Orthorhombic Zr2VMo2Ir from first principles

Zr2VMo2Ir was built from Zr2V3Ir (P63/mmc; itself a constructed crystal) by replacing 66.7% of the V by Mo in an ordered pattern.

r2SCAN: meta-GGA DFT (VASP), gave the structure
PBEsol: plane-wave DFT (VASP), relaxed for itself
PET-OMAD-S: machine-learned potential, relaxed for itself

Computing times, on virtual CPUs of a shared Intel Xeon server
Method | k-points | One run
r2SCAN (VASP) | 8×8×4 | 3.8 min on 16 CPUs
PBEsol (VASP) | 8×8×4 | 4 min on 8 CPUs
MS-B86bl (VASP) | 8×8×4 | 7.7 min on 8 CPUs
PET-OMAD-S | n/a | under 1 s on 1 CPU
One run is the wall time to compute the 12-atom cell from scratch, at fixed geometry with those k-points, plus any analysis of its bands, orbitals and charges, which differs between methods.

The density of states is a broadened average over interpolated bands, and can be 20% or more from the value at the Fermi level itself.

Formation energy (eV/atom): r2SCAN gives −0.427, PBEsol gives −0.394, PET-OMAD-S gives −0.394
Volume per atom (Å³): r2SCAN gives 17.33, PBEsol gives 16.92, PET-OMAD-S gives 16.84
Bulk modulus (GPa): PET-OMAD-S gives 183
Density of states within 0.4 eV of E_F (states/eV per atom): r2SCAN gives 0.77, PBEsol gives 0.83

It has no band gap in r2SCAN.

At 0 K, PET-OMAD-S finds no imaginary vibration in a supercell of 48 atoms. Its r2SCAN energy of mixing from Zr2V3Ir and Zr2Mo3Ir in the P63/mmc structure is −21 meV/atom.

data_Zr2VMo2Ir
_symmetry_space_group_name_H-M 'Cmcm'
_symmetry_Int_Tables_number 63
_cell_length_a 5.219
_cell_length_b 8.909
_cell_length_c 8.944
_cell_angle_alpha 90
_cell_angle_beta 90
_cell_angle_gamma 90
loop_
_atom_site_label
_atom_site_fract_x
_atom_site_fract_y
_atom_site_fract_z
Mo1 0.2417 0.4134 0.25
V1 0 0.1671 0.25
Zr1 0 0.6676 0.0585
Ir1 0 0 0